Relaxed structures from a DFT study of an adlayer of atomic Br on Mo(110)

They can include metastable forms and reference structures, such as a clean host or a free molecule. Learned potentials proposed many of the starting structures, and made any amorphous part.

A slab (Br14Mo64), relaxed in rev-vdW-DF2 with the first 32 atoms held:
78
Lattice="10.9074 0 0 -3.6358 10.2836 0 0 0 22.5" pbc="T T F"
Mo 0 0 6
Mo 2.727 0 6
Mo 5.454 0 6
Mo 8.181 0 6
Mo -0.909 2.571 6
Mo 1.818 2.571 6
Mo 4.545 2.571 6
Mo 7.272 2.571 6
Mo -1.818 5.142 6
Mo 0.909 5.142 6
Mo 3.636 5.142 6
Mo 6.363 5.142 6
Mo -2.727 7.713 6
Mo 0 7.713 6
Mo 2.727 7.713 6
Mo 5.454 7.713 6
Mo 0.909 1.285 8.226
Mo 3.636 1.285 8.226
Mo 6.363 1.285 8.226
Mo 9.089 1.285 8.226
Mo 0 3.856 8.226
Mo 2.727 3.856 8.226
Mo 5.454 3.856 8.226
Mo 8.181 3.856 8.226
Mo -0.909 6.427 8.226
Mo 1.818 6.427 8.226
Mo 4.545 6.427 8.226
Mo 7.272 6.427 8.226
Mo -1.818 8.998 8.226
Mo 0.909 8.998 8.226
Mo 3.636 8.998 8.226
Mo 6.363 8.998 8.226
Mo 2.73 0 10.437
Mo 4.542 2.575 10.433
Mo 9.995 2.571 10.437
Mo 0.912 5.142 10.437
Mo 6.365 5.138 10.433
Mo 2.725 7.717 10.434
Mo 8.177 7.713 10.437
Mo 4.547 10.28 10.433
Mo 0.004 0.003 10.471
Mo 5.455 0.004 10.474
Mo 1.814 2.568 10.471
Mo 7.27 2.567 10.474
Mo -1.814 5.145 10.471
Mo 3.637 5.146 10.474
Mo -0.004 7.71 10.471
Mo 5.452 7.709 10.474
Mo 0.909 1.285 12.624
Mo 6.363 1.286 12.604
Mo 0 3.857 12.648
Mo -0.909 6.427 12.624
Mo 4.545 6.427 12.604
Mo -1.818 8.998 12.648
Mo 3.628 1.299 12.655
Mo 9.097 1.272 12.655
Mo 2.726 3.86 12.696
Mo 5.454 3.856 12.661
Mo 8.182 3.853 12.696
Mo 1.81 6.44 12.655
Mo 7.279 6.414 12.655
Mo 0.908 9.002 12.696
Mo 3.636 8.998 12.662
Mo 6.364 8.995 12.696
Br 2.16 0.391 14.638
Br 7.616 0.41 14.639
Br -0.343 2.18 14.638
Br 5.11 2.162 14.639
Br 0.342 5.533 14.639
Br 5.798 5.551 14.639
Br -2.161 7.322 14.638
Br 3.292 7.303 14.639
Br 8.153 3.821 15.276
Br 2.755 3.894 15.275
Br 0.938 9.037 15.275
Br 6.334 8.961 15.275
Br 0.908 1.285 17.287
Br -0.905 6.441 17.287

A slab (Br14Mo64), relaxed in rev-vdW-DF2 with the first 32 atoms held:
78
Lattice="10.9074 0 0 -3.6358 10.2836 0 0 0 22.5" pbc="T T F"
Mo 0 0 6
Mo 2.727 0 6
Mo 5.454 0 6
Mo 8.181 0 6
Mo -0.909 2.571 6
Mo 1.818 2.571 6
Mo 4.545 2.571 6
Mo 7.272 2.571 6
Mo -1.818 5.142 6
Mo 0.909 5.142 6
Mo 3.636 5.142 6
Mo 6.363 5.142 6
Mo -2.727 7.713 6
Mo 0 7.713 6
Mo 2.727 7.713 6
Mo 5.454 7.713 6
Mo 0.909 1.285 8.226
Mo 3.636 1.285 8.226
Mo 6.363 1.285 8.226
Mo 9.089 1.285 8.226
Mo 0 3.856 8.226
Mo 2.727 3.856 8.226
Mo 5.454 3.856 8.226
Mo 8.181 3.856 8.226
Mo -0.909 6.427 8.226
Mo 1.818 6.427 8.226
Mo 4.545 6.427 8.226
Mo 7.272 6.427 8.226
Mo -1.818 8.998 8.226
Mo 0.909 8.998 8.226
Mo 3.636 8.998 8.226
Mo 6.363 8.998 8.226
Mo 2.747 0.006 10.416
Mo 0.93 5.149 10.416
Mo 6.367 5.133 10.437
Mo 4.549 10.275 10.436
Mo 10.905 0.001 10.479
Mo 1.83 2.604 10.484
Mo 4.52 2.58 10.465
Mo 7.285 2.57 10.469
Mo 9.972 2.577 10.462
Mo 3.617 5.128 10.45
Mo 9.087 5.143 10.479
Mo 0.011 7.745 10.484
Mo 2.702 7.722 10.465
Mo 5.467 7.712 10.469
Mo 8.155 7.718 10.46
Mo 1.798 10.268 10.45
Mo 3.595 1.24 12.628
Mo 6.301 1.213 12.608
Mo 9.125 1.223 12.631
Mo 0.937 1.373 12.559
Mo 5.446 3.833 12.582
Mo 0.082 3.937 12.569
Mo 1.778 6.383 12.626
Mo 4.482 6.357 12.609
Mo 7.308 6.367 12.631
Mo -0.88 6.515 12.56
Mo 3.627 8.975 12.582
Mo -1.741 9.078 12.568
Mo 8.123 3.959 12.825
Mo 6.303 9.101 12.826
Mo 2.938 3.783 13.329
Mo 1.121 8.927 13.329
Br -0.312 2.365 14.513
Br -2.13 7.506 14.514
Br 1.991 0.331 14.592
Br 7.705 1.773 14.622
Br 0.172 5.472 14.593
Br 5.888 6.909 14.625
Br 4.887 0.783 14.746
Br 3.068 5.925 14.746
Br 5.166 3.757 15.095
Br 3.348 8.9 15.095
Br 8.225 4.613 15.513
Br 6.405 9.757 15.509
Br 2.177 3.164 15.976
Br 0.36 8.308 15.974

A slab (Br14Mo64), relaxed in rev-vdW-DF2 with the first 32 atoms held:
78
Lattice="10.9074 0 0 -3.6358 10.2836 0 0 0 22.5" pbc="T T F"
Mo 0 0 6
Mo 2.727 0 6
Mo 5.454 0 6
Mo 8.181 0 6
Mo -0.909 2.571 6
Mo 1.818 2.571 6
Mo 4.545 2.571 6
Mo 7.272 2.571 6
Mo -1.818 5.142 6
Mo 0.909 5.142 6
Mo 3.636 5.142 6
Mo 6.363 5.142 6
Mo -2.727 7.713 6
Mo 0 7.713 6
Mo 2.727 7.713 6
Mo 5.454 7.713 6
Mo 0.909 1.285 8.226
Mo 3.636 1.285 8.226
Mo 6.363 1.285 8.226
Mo 9.089 1.285 8.226
Mo 0 3.856 8.226
Mo 2.727 3.856 8.226
Mo 5.454 3.856 8.226
Mo 8.181 3.856 8.226
Mo -0.909 6.427 8.226
Mo 1.818 6.427 8.226
Mo 4.545 6.427 8.226
Mo 7.272 6.427 8.226
Mo -1.818 8.998 8.226
Mo 0.909 8.998 8.226
Mo 3.636 8.998 8.226
Mo 6.363 8.998 8.226
Mo 4.541 2.579 10.437
Mo 9.979 2.564 10.415
Mo 2.723 7.722 10.436
Mo 8.161 7.706 10.415
Mo 5.44 0.001 10.469
Mo 1.82 2.57 10.479
Mo 7.291 2.586 10.451
Mo 0.935 5.137 10.461
Mo 3.623 5.143 10.469
Mo 6.387 5.133 10.465
Mo 9.078 5.109 10.483
Mo 0.002 7.712 10.479
Mo 5.473 7.728 10.451
Mo -0.883 10.278 10.461
Mo 4.569 10.276 10.465
Mo 7.26 10.251 10.483
Mo 0.88 1.198 12.559
Mo 3.601 1.349 12.631
Mo 9.13 1.331 12.627
Mo 6.427 1.356 12.61
Mo -0.08 3.776 12.568
Mo 5.463 3.881 12.581
Mo -0.938 6.34 12.56
Mo 1.782 6.49 12.632
Mo 4.607 6.497 12.609
Mo 7.312 6.472 12.626
Mo -1.899 8.918 12.568
Mo 3.644 9.023 12.581
Mo 2.787 3.754 12.825
Mo 0.968 8.894 12.825
Mo 7.971 3.93 13.33
Mo 6.151 9.072 13.328
Br 2.131 0.207 14.513
Br 0.313 5.349 14.513
Br 5.019 0.804 14.625
Br -0.172 2.241 14.591
Br 3.202 5.944 14.624
Br -1.991 7.383 14.592
Br 7.84 1.788 14.747
Br 6.021 6.931 14.745
Br 5.742 3.957 15.096
Br 3.923 9.098 15.095
Br 2.683 3.099 15.511
Br 0.865 8.242 15.513
Br 8.731 4.549 15.973
Br 6.911 9.692 15.973
